Relaxed structures from a DFT study of an adlayer of N(CH3)2 on Si-terminated IrSi(011) (axes b < a < c)

They can include metastable forms and reference structures, such as a clean host or a free molecule. Learned potentials proposed many of the starting structures, and made any amorphous part.

A slab (C8H24Ir48N4Si48), relaxed in rev-vdW-DF2 with the first 48 atoms held:
132
Lattice="13.176 0 0 -5.5698 11.9409 0 0 0 25" pbc="T T F"
Si 6.923 2.416 6
Si -0.296 2.818 6
Si 2.237 5.401 6
Si 8.194 5.803 6
Si -2.449 8.386 6
Si 3.507 8.788 6
Si 6.04 11.371 6
Si -1.179 11.774 6
Ir 0.398 0.6 6.788
Ir 4.62 2.107 6.788
Ir 8.888 3.585 6.788
Ir -0.066 5.092 6.788
Ir 4.201 6.571 6.788
Ir 8.423 8.078 6.788
Ir -0.485 9.556 6.788
Ir 3.737 11.063 6.788
Ir 6.696 0.194 7.05
Ir 10.963 1.672 7.05
Ir 2.009 3.179 7.05
Ir 6.277 4.657 7.05
Ir -2.677 6.164 7.05
Ir 1.59 7.643 7.05
Ir 5.812 9.15 7.05
Ir -3.096 10.628 7.05
Si 2.703 0.961 7.837
Si 8.66 1.364 7.837
Si 11.193 3.947 7.837
Si 3.973 4.349 7.837
Si 6.506 6.932 7.837
Si -0.713 7.334 7.837
Si 1.82 9.917 7.837
Si 7.777 10.319 7.837
Si 12.434 0.724 8.916
Si 5.215 1.126 8.916
Si 7.747 3.709 8.916
Si 0.528 4.111 8.916
Si 3.061 6.694 8.916
Si 9.018 7.096 8.916
Si -1.625 9.68 8.916
Si 4.331 10.082 8.916
Ir 10.131 0.415 9.704
Ir 1.222 1.894 9.704
Ir 5.444 3.401 9.704
Ir 9.712 4.879 9.704
Ir 0.758 6.386 9.704
Ir 5.025 7.864 9.704
Ir -3.929 9.371 9.704
Ir 0.339 10.849 9.704
Ir 7.508 1.496 9.897
Ir -1.374 2.963 9.884
Ir 2.827 4.484 9.903
Ir 7.118 5.952 9.881
Ir -1.853 7.478 9.89
Ir 2.424 8.941 9.906
Ir 6.632 10.458 9.906
Ir -2.259 11.924 9.89
Si 3.505 2.27 10.724
Si 9.508 2.641 10.694
Si -1.179 5.249 10.707
Si 4.814 5.632 10.703
Si 7.32 8.24 10.724
Si 0.123 8.617 10.737
Si 2.63 11.232 10.732
Si -4.552 11.597 10.717
Si 0.085 2.107 11.88
Si 6.08 2.476 11.912
Si 8.617 5.073 11.918
Si 1.424 5.444 11.89
Si 3.895 8.084 11.89
Si -3.282 8.481 11.92
Si -0.779 11.079 11.881
Si 5.205 11.442 11.923
Ir 10.944 1.834 12.492
Ir 2.136 3.23 12.546
Ir 6.282 4.813 12.473
Ir -2.539 6.251 12.485
Ir 5.971 9.206 12.542
Ir -3.095 10.8 12.538
Ir 6.858 0.26 12.563
Ir 1.583 7.778 12.568
Ir 8.352 2.829 12.699
Ir 7.996 7.281 12.744
Ir 3.305 10.265 12.749
Ir 7.466 11.787 12.746
Ir 4.175 1.331 12.754
Ir -0.555 4.284 12.759
Ir 3.672 5.802 12.751
Ir -1.014 8.841 12.8
Si 1.83 1.021 13.41
Si -0.323 6.572 13.378
Si 5.668 6.977 13.366
Si 0.98 9.993 13.396
Si 9.092 0.648 13.634
Si 4.38 3.599 13.628
Si 10.315 3.965 13.622
Si 8.196 9.581 13.636
H 11.215 1.422 15.321
H 5.014 1.463 15.331
N 4.674 3.54 15.338
H 8.035 3.775 15.259
N 10.09 4.234 15.321
N 9.279 0.597 15.362
N 8.322 9.578 15.37
H -3.008 10.586 15.385
H 4.422 5.609 15.633
H -1.072 4.737 15.673
H 6.474 8.616 15.679
H 1.802 11.723 15.723
C 10.545 0.891 16.012
C 4.927 2.298 16.045
C 8.792 4.15 15.966
C -3.684 10.064 16.078
C -2.035 4.701 16.204
C 4.607 4.694 16.214
C 7.37 8.91 16.241
C 2.751 11.903 16.248
H 8.463 5.147 16.323
H 5.484 11.9 16.334
H -3.119 9.225 16.534
H 5.875 2.361 16.615
H -2.257 5.712 16.599
H 3.128 10.936 16.635
H 7.81 8.007 16.707
H 4.114 2.068 16.761
H 8.829 3.47 16.839
H 5.551 4.818 16.78
H 10.384 1.518 16.91
H 3.783 4.588 16.945
H -3.977 10.758 16.888
H 8.114 0.616 17.116
H 11.255 4.017 17.066
H 7.055 9.591 17.054

A slab (C8H24Ir48N4Si48), relaxed in rev-vdW-DF2 with the first 48 atoms held:
132
Lattice="13.176 0 0 -5.5698 11.9409 0 0 0 25" pbc="T T F"
Si 6.923 2.416 6
Si -0.296 2.818 6
Si 2.237 5.401 6
Si 8.194 5.803 6
Si -2.449 8.386 6
Si 3.507 8.788 6
Si 6.04 11.371 6
Si -1.179 11.774 6
Ir 0.398 0.6 6.788
Ir 4.62 2.107 6.788
Ir 8.888 3.585 6.788
Ir -0.066 5.092 6.788
Ir 4.201 6.571 6.788
Ir 8.423 8.078 6.788
Ir -0.485 9.556 6.788
Ir 3.737 11.063 6.788
Ir 6.696 0.194 7.05
Ir 10.963 1.672 7.05
Ir 2.009 3.179 7.05
Ir 6.277 4.657 7.05
Ir -2.677 6.164 7.05
Ir 1.59 7.643 7.05
Ir 5.812 9.15 7.05
Ir -3.096 10.628 7.05
Si 2.703 0.961 7.837
Si 8.66 1.364 7.837
Si 11.193 3.947 7.837
Si 3.973 4.349 7.837
Si 6.506 6.932 7.837
Si -0.713 7.334 7.837
Si 1.82 9.917 7.837
Si 7.777 10.319 7.837
Si 12.434 0.724 8.916
Si 5.215 1.126 8.916
Si 7.747 3.709 8.916
Si 0.528 4.111 8.916
Si 3.061 6.694 8.916
Si 9.018 7.096 8.916
Si -1.625 9.68 8.916
Si 4.331 10.082 8.916
Ir 10.131 0.415 9.704
Ir 1.222 1.894 9.704
Ir 5.444 3.401 9.704
Ir 9.712 4.879 9.704
Ir 0.758 6.386 9.704
Ir 5.025 7.864 9.704
Ir -3.929 9.371 9.704
Ir 0.339 10.849 9.704
Ir 7.508 1.496 9.897
Ir -1.373 2.963 9.884
Ir 2.827 4.484 9.903
Ir 7.118 5.952 9.881
Ir -1.853 7.478 9.89
Ir 2.423 8.941 9.906
Ir 6.632 10.458 9.906
Ir -2.259 11.924 9.891
Si 3.505 2.271 10.723
Si 9.508 2.641 10.694
Si -1.179 5.249 10.706
Si 4.813 5.632 10.703
Si 7.32 8.24 10.723
Si 0.123 8.617 10.737
Si 2.63 11.231 10.732
Si -4.552 11.597 10.717
Si 0.085 2.106 11.88
Si 6.079 2.476 11.911
Si 8.616 5.072 11.918
Si 1.424 5.443 11.889
Si 3.895 8.084 11.89
Si -3.283 8.48 11.92
Si -0.779 11.079 11.881
Si 5.205 11.441 11.923
Ir 10.944 1.833 12.492
Ir 2.136 3.23 12.546
Ir 6.282 4.812 12.473
Ir -2.539 6.25 12.485
Ir 5.971 9.205 12.542
Ir -3.095 10.799 12.538
Ir 6.857 0.26 12.561
Ir 1.583 7.778 12.568
Ir 8.351 2.829 12.698
Ir 7.996 7.28 12.742
Ir 3.305 10.265 12.749
Ir 7.465 11.787 12.746
Ir 4.174 1.33 12.754
Ir -0.555 4.284 12.759
Ir 3.672 5.802 12.752
Ir -1.014 8.84 12.8
Si 1.83 1.021 13.41
Si -0.324 6.571 13.378
Si 5.668 6.977 13.365
Si 0.98 9.992 13.397
Si 9.09 0.648 13.633
Si 4.381 3.599 13.629
Si 10.315 3.963 13.622
Si 8.195 9.58 13.635
H 11.218 1.401 15.323
H 4.968 1.45 15.331
N 4.673 3.535 15.339
H 8.035 3.77 15.26
N 10.09 4.231 15.321
N 9.272 0.6 15.362
N 8.324 9.572 15.37
H -3.005 10.582 15.384
H 4.465 5.608 15.636
H -1.072 4.735 15.673
H 6.478 8.608 15.68
H 1.782 11.756 15.719
C 10.539 0.881 16.015
C 4.902 2.288 16.045
C 8.792 4.148 15.966
C -3.677 10.052 16.075
C -2.035 4.7 16.204
C 4.633 4.689 16.216
C 7.378 8.898 16.239
C 2.73 11.925 16.247
H 8.462 5.146 16.32
H 5.465 11.886 16.343
H -3.108 9.209 16.518
H 5.852 2.33 16.612
H -2.258 5.712 16.597
H 3.092 10.956 16.643
H 7.819 7.99 16.697
H 4.085 2.075 16.763
H 8.828 3.471 16.841
H 5.581 4.793 16.779
H 10.382 1.515 16.909
H 3.809 4.599 16.949
H -3.965 10.737 16.895
H 8.098 0.648 17.11
H 11.254 4.017 17.067
H 7.067 9.572 17.059

A slab (C10H30Ir48N5Si48), relaxed in rev-vdW-DF2 with the first 48 atoms held:
141
Lattice="13.176 0 0 -5.5698 11.9409 0 0 0 25" pbc="T T F"
Si 6.923 2.416 6
Si -0.296 2.818 6
Si 2.237 5.401 6
Si 8.194 5.803 6
Si -2.449 8.386 6
Si 3.507 8.788 6
Si 6.04 11.371 6
Si -1.179 11.774 6
Ir 0.398 0.6 6.788
Ir 4.62 2.107 6.788
Ir 8.888 3.585 6.788
Ir -0.066 5.092 6.788
Ir 4.201 6.571 6.788
Ir 8.423 8.078 6.788
Ir -0.485 9.556 6.788
Ir 3.737 11.063 6.788
Ir 6.696 0.194 7.05
Ir 10.963 1.672 7.05
Ir 2.009 3.179 7.05
Ir 6.277 4.657 7.05
Ir -2.677 6.164 7.05
Ir 1.59 7.643 7.05
Ir 5.812 9.15 7.05
Ir -3.096 10.628 7.05
Si 2.703 0.961 7.837
Si 8.66 1.364 7.837
Si 11.193 3.947 7.837
Si 3.973 4.349 7.837
Si 6.506 6.932 7.837
Si -0.713 7.334 7.837
Si 1.82 9.917 7.837
Si 7.777 10.319 7.837
Si 12.434 0.724 8.916
Si 5.215 1.126 8.916
Si 7.747 3.709 8.916
Si 0.528 4.111 8.916
Si 3.061 6.694 8.916
Si 9.018 7.096 8.916
Si -1.625 9.68 8.916
Si 4.331 10.082 8.916
Ir 10.131 0.415 9.704
Ir 1.222 1.894 9.704
Ir 5.444 3.401 9.704
Ir 9.712 4.879 9.704
Ir 0.758 6.386 9.704
Ir 5.025 7.864 9.704
Ir -3.929 9.371 9.704
Ir 0.339 10.849 9.704
Ir 7.508 1.499 9.898
Ir -1.37 2.963 9.885
Ir 2.825 4.486 9.882
Ir 7.114 5.946 9.874
Ir -1.852 7.481 9.89
Ir 2.423 8.94 9.91
Ir 6.63 10.456 9.895
Ir -2.264 11.913 9.891
Si 3.5 2.268 10.697
Si 9.512 2.639 10.691
Si -1.18 5.25 10.696
Si 4.807 5.63 10.704
Si 7.323 8.236 10.704
Si 0.124 8.615 10.738
Si 2.629 11.232 10.726
Si -4.551 11.592 10.738
Si 0.118 2.073 11.925
Si 6.073 2.47 11.919
Si 8.612 5.062 11.91
Si 1.422 5.447 11.881
Si 3.882 8.07 11.894
Si -3.294 8.494 11.929
Si -0.798 11.069 11.88
Si 5.202 11.434 11.921
Ir 6.847 0.254 12.548
Ir 10.951 1.827 12.488
Ir 2.14 3.231 12.484
Ir 6.275 4.802 12.462
Ir -2.542 6.25 12.471
Ir 5.96 9.188 12.508
Ir 1.574 7.774 12.58
Ir -3.117 10.815 12.575
Ir 4.149 1.316 12.715
Ir 8.353 2.821 12.695
Ir -0.556 4.271 12.74
Ir 7.992 7.261 12.713
Ir 3.296 10.26 12.743
Ir 7.45 11.783 12.743
Ir 3.667 5.793 12.759
Ir -1.024 8.839 12.798
Si -0.33 6.558 13.376
Si 5.667 6.966 13.371
Si 0.971 9.992 13.392
Si 9.092 0.639 13.625
Si 1.852 1.037 13.64
Si 4.345 3.57 13.623
Si 10.318 3.965 13.607
Si 8.165 9.582 13.621
H 1.219 3.274 15.249
H 8.041 3.81 15.239
H 5.088 1.451 15.32
H 11.201 1.455 15.308
N 4.676 3.516 15.328
N 10.098 4.252 15.307
N 8.224 9.334 15.347
N 9.283 0.59 15.355
N 1.776 1.25 15.363
H -2.899 8.854 15.357
H 4.299 5.564 15.634
H 6.165 9.689 15.595
H -1.071 4.78 15.652
H 1.827 11.668 15.719
H -3.116 11.249 15.756
C 10.529 0.942 16.013
C 5.118 2.312 16.007
C 1.325 2.473 15.997
C 8.802 4.158 15.955
C -3.797 8.724 15.982
H 9.231 7.636 16.137
C 7.006 9.22 16.127
C -2.025 4.705 16.194
C 4.647 4.681 16.19
C 2.766 11.884 16.247
C 2.021 0.163 16.289
H 8.482 5.147 16.343
H 6.735 8.16 16.321
H 11.051 0.038 16.388
H 6.157 2.422 16.375
H 0.345 2.326 16.496
H 5.649 4.901 16.609
H -2.262 5.697 16.628
H 3.17 10.936 16.653
H 2.048 2.807 16.766
H 8.834 3.454 16.809
H -4.478 11.771 16.791
H 10.341 1.605 16.879
H 4.473 2.091 16.879
H 11.29 3.994 17.031
H 3.953 4.52 17.037
H -3.607 9.186 16.97
H 2.735 0.485 17.072
H 8.105 0.606 17.102
H 7.13 9.719 17.107

A slab (C10H30Ir48N5Si48), relaxed in rev-vdW-DF2 with the first 48 atoms held:
141
Lattice="13.176 0 0 -5.5698 11.9409 0 0 0 25" pbc="T T F"
Si 6.923 2.416 6
Si -0.296 2.818 6
Si 2.237 5.401 6
Si 8.194 5.803 6
Si -2.449 8.386 6
Si 3.507 8.788 6
Si 6.04 11.371 6
Si -1.179 11.774 6
Ir 0.398 0.6 6.788
Ir 4.62 2.107 6.788
Ir 8.888 3.585 6.788
Ir -0.066 5.092 6.788
Ir 4.201 6.571 6.788
Ir 8.423 8.078 6.788
Ir -0.485 9.556 6.788
Ir 3.737 11.063 6.788
Ir 6.696 0.194 7.05
Ir 10.963 1.672 7.05
Ir 2.009 3.179 7.05
Ir 6.277 4.657 7.05
Ir -2.677 6.164 7.05
Ir 1.59 7.643 7.05
Ir 5.812 9.15 7.05
Ir -3.096 10.628 7.05
Si 2.703 0.961 7.837
Si 8.66 1.364 7.837
Si 11.193 3.947 7.837
Si 3.973 4.349 7.837
Si 6.506 6.932 7.837
Si -0.713 7.334 7.837
Si 1.82 9.917 7.837
Si 7.777 10.319 7.837
Si 12.434 0.724 8.916
Si 5.215 1.126 8.916
Si 7.747 3.709 8.916
Si 0.528 4.111 8.916
Si 3.061 6.694 8.916
Si 9.018 7.096 8.916
Si -1.625 9.68 8.916
Si 4.331 10.082 8.916
Ir 10.131 0.415 9.704
Ir 1.222 1.894 9.704
Ir 5.444 3.401 9.704
Ir 9.712 4.879 9.704
Ir 0.758 6.386 9.704
Ir 5.025 7.864 9.704
Ir -3.929 9.371 9.704
Ir 0.339 10.849 9.704
Ir 7.511 1.498 9.895
Ir -1.373 2.969 9.879
Ir 2.827 4.487 9.909
Ir 7.117 5.957 9.887
Ir -1.865 7.464 9.896
Ir 2.43 8.935 9.881
Ir 6.63 10.457 9.908
Ir -2.25 11.925 9.882
Si 3.507 2.274 10.72
Si 9.499 2.649 10.689
Si -1.174 5.255 10.735
Si 4.817 5.63 10.708
Si 7.309 8.243 10.725
Si 0.136 8.611 10.694
Si 2.615 11.219 10.727
Si -4.551 11.6 10.696
Si 0.104 2.116 11.88
Si 6.085 2.484 11.918
Si 8.598 5.103 11.886
Si 1.397 5.462 11.929
Si 3.885 8.074 11.883
Si -3.294 8.444 11.915
Si -0.744 11.037 11.924
Si 5.187 11.422 11.931
Ir 6.844 0.259 12.526
Ir 10.967 1.818 12.453
Ir 6.288 4.819 12.492
Ir 1.573 7.793 12.487
Ir 5.932 9.199 12.547
Ir -3.086 10.786 12.472
Ir 2.157 3.228 12.557
Ir -2.522 6.217 12.563
Ir 4.188 1.312 12.737
Ir 8.351 2.823 12.722
Ir 3.664 5.792 12.748
Ir -1.026 8.791 12.694
Ir 7.462 11.768 12.728
Ir -0.502 4.291 12.755
Ir 7.977 7.301 12.757
Ir 3.256 10.26 12.76
Si 1.846 1 13.375
Si 10.341 3.977 13.385
Si 5.639 6.977 13.388
Si 9.049 0.609 13.605
Si 4.391 3.586 13.633
Si -0.29 6.615 13.63
Si 8.188 9.578 13.626
Si 0.943 9.915 13.63
H -1.399 9.961 15.225
N 9.414 0.699 15.306
H 4.69 1.379 15.325
N 4.644 3.484 15.349
H 1.857 7.245 15.35
H 8.512 7.398 15.348
N 8.443 9.503 15.345
N 0.7 10.108 15.34
H 5.133 10.973 15.282
N -0.127 6.546 15.361
H 8.195 2.39 15.608
H -4.734 11.586 15.65
H 4.675 5.564 15.674
H -2.087 5.856 15.691
H 2.756 10.237 15.731
C 4.888 11.838 15.918
C 4.739 2.214 16.044
C 1.159 6.716 16.015
C -0.602 10.06 15.979
H 11.385 0.488 16.061
C 9.034 1.86 16.085
C 8.581 8.243 16.052
H 9.873 2.582 16.194
C 4.756 4.624 16.238
C -1.129 5.947 16.223
C -4.631 10.653 16.221
H 1.608 5.735 16.275
C 1.798 10.299 16.265
H 5.7 2.134 16.589
H -0.824 4.94 16.573
H -3.611 8.183 16.558
H -0.785 10.985 16.561
H -0.675 9.201 16.674
H -3.657 10.667 16.749
H 3.919 2.095 16.78
H 5.725 4.617 16.774
H 7.793 8.127 16.822
H 1.742 11.285 16.766
H 4.564 11.468 16.91
H 3.948 4.614 16.995
H 1.043 7.294 16.951
H 1.787 9.516 17.047
H 7.746 10.636 16.988
H 8.721 1.552 17.101
H -1.289 6.579 17.117

A slab (C10H30Ir48N5Si48), relaxed in rev-vdW-DF2 with the first 48 atoms held:
141
Lattice="13.176 0 0 -5.5698 11.9409 0 0 0 25" pbc="T T F"
Si 6.923 2.416 6
Si -0.296 2.818 6
Si 2.237 5.401 6
Si 8.194 5.803 6
Si -2.449 8.386 6
Si 3.507 8.788 6
Si 6.04 11.371 6
Si -1.179 11.774 6
Ir 0.398 0.6 6.788
Ir 4.62 2.107 6.788
Ir 8.888 3.585 6.788
Ir -0.066 5.092 6.788
Ir 4.201 6.571 6.788
Ir 8.423 8.078 6.788
Ir -0.485 9.556 6.788
Ir 3.737 11.063 6.788
Ir 6.696 0.194 7.05
Ir 10.963 1.672 7.05
Ir 2.009 3.179 7.05
Ir 6.277 4.657 7.05
Ir -2.677 6.164 7.05
Ir 1.59 7.643 7.05
Ir 5.812 9.15 7.05
Ir -3.096 10.628 7.05
Si 2.703 0.961 7.837
Si 8.66 1.364 7.837
Si 11.193 3.947 7.837
Si 3.973 4.349 7.837
Si 6.506 6.932 7.837
Si -0.713 7.334 7.837
Si 1.82 9.917 7.837
Si 7.777 10.319 7.837
Si 12.434 0.724 8.916
Si 5.215 1.126 8.916
Si 7.747 3.709 8.916
Si 0.528 4.111 8.916
Si 3.061 6.694 8.916
Si 9.018 7.096 8.916
Si -1.625 9.68 8.916
Si 4.331 10.082 8.916
Ir 10.131 0.415 9.704
Ir 1.222 1.894 9.704
Ir 5.444 3.401 9.704
Ir 9.712 4.879 9.704
Ir 0.758 6.386 9.704
Ir 5.025 7.864 9.704
Ir -3.929 9.371 9.704
Ir 0.339 10.849 9.704
Ir 7.508 1.494 9.897
Ir -1.371 2.965 9.88
Ir 2.824 4.487 9.89
Ir 7.123 5.961 9.888
Ir -1.859 7.465 9.898
Ir 2.431 8.941 9.879
Ir 6.631 10.454 9.907
Ir -2.259 11.92 9.897
Si 3.495 2.275 10.706
Si 9.512 2.641 10.691
Si -1.185 5.242 10.731
Si 4.816 5.629 10.692
Si 7.309 8.236 10.737
Si 0.132 8.618 10.689
Si 2.631 11.225 10.734
Si -4.557 11.611 10.718
Si 0.118 2.083 11.921
Si 6.078 2.467 11.917
Si 8.634 5.077 11.926
Si 1.386 5.451 11.928
Si 3.908 8.079 11.879
Si -3.252 8.436 11.879
Si -0.782 11.064 11.884
Si 5.198 11.439 11.931
Ir 10.951 1.836 12.488
Ir 2.14 3.23 12.515
Ir 6.292 4.808 12.46
Ir -2.517 6.226 12.538
Ir 1.598 7.785 12.461
Ir -3.105 10.792 12.529
Ir 6.85 0.244 12.553
Ir 5.95 9.198 12.587
Ir 4.155 1.313 12.715
Ir 8.35 2.824 12.69
Ir 3.663 5.786 12.732
Ir -1.013 8.797 12.721
Ir 7.458 11.797 12.735
Ir -0.535 4.281 12.764
Ir 8.001 7.284 12.792
Ir 3.301 10.259 12.755
Si 5.646 6.952 13.372
Si 8.206 9.583 13.391
Si 0.974 9.951 13.386
Si 9.084 0.646 13.624
Si 1.861 1.021 13.625
Si 4.355 3.577 13.618
Si 10.32 3.949 13.631
Si -0.314 6.577 13.607
H 7.99 3.905 15.22
H 11.226 1.344 15.324
H 5.082 1.44 15.289
N 4.686 3.508 15.323
N 10.079 4.131 15.341
H 1.57 5.293 15.264
N 0.025 6.717 15.31
N 9.269 0.572 15.354
N 1.776 1.093 15.362
H 1.46 3.162 15.366
H 4.383 5.566 15.646
H -1.4 8.241 15.594
H -3.469 10.975 15.643
H -1.051 4.377 15.735
H 1.772 11.743 15.704
C 1.147 6.049 15.941
C 10.552 0.79 15.996
C 5.1 2.287 15.993
C 8.774 4.085 15.972
C 1.432 2.313 16.064
C -0.5 7.829 16.075
C 4.677 4.663 16.2
H 1.953 6.769 16.187
H 0.242 8.652 16.172
C -3.77 11.862 16.217
C 2.73 11.871 16.225
C -2.012 4.378 16.268
H 5.471 11.769 16.254
H 6.13 2.385 16.389
H 0.414 2.253 16.499
H 8.551 5.043 16.482
H 3.082 10.878 16.568
H 8.726 3.276 16.727
H 5.674 4.835 16.65
H -4.76 11.669 16.676
H 4.431 2.053 16.843
H -2.126 5.355 16.775
H 10.423 1.365 16.933
H 2.14 2.51 16.892
H 0.837 5.551 16.881
H 2.53 0.063 17.037
H 11.196 3.591 17.047
H 3.953 4.521 17.026
H 8.124 0.554 17.122
H -0.77 7.498 17.096

A slab (C10H30Ir48N5Si48), relaxed in rev-vdW-DF2 with the first 48 atoms held:
141
Lattice="13.176 0 0 -5.5698 11.9409 0 0 0 25" pbc="T T F"
Si 6.923 2.416 6
Si -0.296 2.818 6
Si 2.237 5.401 6
Si 8.194 5.803 6
Si -2.449 8.386 6
Si 3.507 8.788 6
Si 6.04 11.371 6
Si -1.179 11.774 6
Ir 0.398 0.6 6.788
Ir 4.62 2.107 6.788
Ir 8.888 3.585 6.788
Ir -0.066 5.092 6.788
Ir 4.201 6.571 6.788
Ir 8.423 8.078 6.788
Ir -0.485 9.556 6.788
Ir 3.737 11.063 6.788
Ir 6.696 0.194 7.05
Ir 10.963 1.672 7.05
Ir 2.009 3.179 7.05
Ir 6.277 4.657 7.05
Ir -2.677 6.164 7.05
Ir 1.59 7.643 7.05
Ir 5.812 9.15 7.05
Ir -3.096 10.628 7.05
Si 2.703 0.961 7.837
Si 8.66 1.364 7.837
Si 11.193 3.947 7.837
Si 3.973 4.349 7.837
Si 6.506 6.932 7.837
Si -0.713 7.334 7.837
Si 1.82 9.917 7.837
Si 7.777 10.319 7.837
Si 12.434 0.724 8.916
Si 5.215 1.126 8.916
Si 7.747 3.709 8.916
Si 0.528 4.111 8.916
Si 3.061 6.694 8.916
Si 9.018 7.096 8.916
Si -1.625 9.68 8.916
Si 4.331 10.082 8.916
Ir 10.131 0.415 9.704
Ir 1.222 1.894 9.704
Ir 5.444 3.401 9.704
Ir 9.712 4.879 9.704
Ir 0.758 6.386 9.704
Ir 5.025 7.864 9.704
Ir -3.929 9.371 9.704
Ir 0.339 10.849 9.704
Ir 7.508 1.494 9.896
Ir -1.373 2.965 9.882
Ir 2.827 4.487 9.908
Ir 7.123 5.955 9.882
Ir -1.862 7.468 9.895
Ir 2.43 8.939 9.879
Ir 6.63 10.458 9.909
Ir -2.256 11.927 9.887
Si 3.506 2.273 10.725
Si 9.509 2.64 10.694
Si -1.189 5.249 10.728
Si 4.821 5.63 10.696
Si 7.31 8.244 10.721
Si 0.126 8.619 10.688
Si 2.629 11.226 10.735
Si -4.556 11.6 10.708
Si 0.082 2.105 11.883
Si 6.079 2.474 11.915
Si 8.629 5.067 11.923
Si 1.384 5.451 11.931
Si 3.908 8.086 11.88
Si -3.288 8.454 11.918
Si -0.774 11.074 11.886
Si 5.2 11.433 11.929
Ir 10.946 1.822 12.488
Ir 2.129 3.228 12.546
Ir 6.287 4.816 12.473
Ir -2.529 6.229 12.527
Ir 1.595 7.788 12.452
Ir -3.084 10.789 12.492
Ir 6.851 0.247 12.562
Ir 5.96 9.198 12.557
Ir 8.347 2.821 12.694
Ir 3.659 5.798 12.728
Ir 7.991 7.283 12.737
Ir -1.021 8.794 12.723
Ir 7.467 11.763 12.748
Ir 4.174 1.331 12.756
Ir -0.547 4.29 12.761
Ir 3.301 10.262 12.756
Si 1.836 1.007 13.388
Si 5.649 6.971 13.376
Si 0.969 9.948 13.385
Si 9.083 0.645 13.63
Si 4.386 3.607 13.626
Si 10.315 3.945 13.631
Si -0.323 6.58 13.606
Si 8.195 9.557 13.632
H 7.969 3.979 15.219
N 4.636 3.53 15.346
N 10.066 4.141 15.34
H 1.326 4.992 15.278
N 0.05 6.67 15.305
H 8.529 7.352 15.321
N 8.452 9.456 15.348
N 9.244 0.579 15.362
H 11.225 1.286 15.352
H 4.663 1.423 15.352
H -1.153 8.371 15.611
H -1.056 4.286 15.737
H 4.676 5.612 15.651
H -4.72 11.536 15.673
H 1.715 11.823 15.689
C 1.089 5.859 15.915
C 10.526 0.758 16.019
C 8.763 4.09 15.975
C 8.563 8.186 16.041
C 4.75 2.268 16.055
H 2.021 6.442 16.056
C -0.318 7.832 16.086
C 4.759 4.678 16.223
H 0.527 8.547 16.195
C -4.627 10.597 16.237
C 2.671 11.92 16.223
C -2.016 4.345 16.267
H 5.408 11.722 16.287
H 8.571 5.018 16.549
H 5.733 2.189 16.56
H -3.652 8.12 16.588
H 2.98 10.916 16.578
H 8.694 3.235 16.677
H 3.96 2.169 16.825
H 5.731 4.672 16.753
H -2.08 5.333 16.762
H 7.743 8.054 16.774
H -3.658 10.602 16.773
H 0.764 5.491 16.907
H 10.405 1.341 16.95
H 3.958 4.676 16.987
H 7.742 10.577 16.994
H 8.076 0.615 17.114
H 11.151 3.567 17.054
H -0.633 7.526 17.102
